Relaxed crystal structures

ScPd3 (Pm-3m), no spin, relaxed in r2SCAN:
{"group": "Pm-3m", "cell": {"a": 3.974}, "sites": [["Sc", "1a", 0, 0, 0], ["Pd", "3c", 0, 0.5, 0.5]]}

VPd3 (I4/mmm), relaxed in r2SCAN:
{"group": "I4/mmm", "cell": {"a": 3.849, "c": 7.827}, "sites": [["V", "2a", 0, 0, 0], ["Pd", "2b", 0, 0, 0.5], ["Pd", "4d", 0, 0.5, 0.25]]}

Pu2Pd2In (P4/mbm), relaxed in r2SCAN:
{"group": "P4/mbm", "cell": {"a": 7.675, "c": 3.89}, "sites": [["Pu", "4g", 0.1769, 0.6769, 0], ["Pd", "4h", 0.372, 0.872, 0.5], ["In", "2b", 0, 0, 0.5]]}

GdPd (Cmcm), relaxed in r2SCAN:
{"group": "Cmcm", "cell": {"a": 3.781, "b": 10.667, "c": 4.533}, "sites": [["Gd", "4c", 0, 0.1375, 0.25], ["Pd", "4c", 0, 0.4145, 0.25]]}
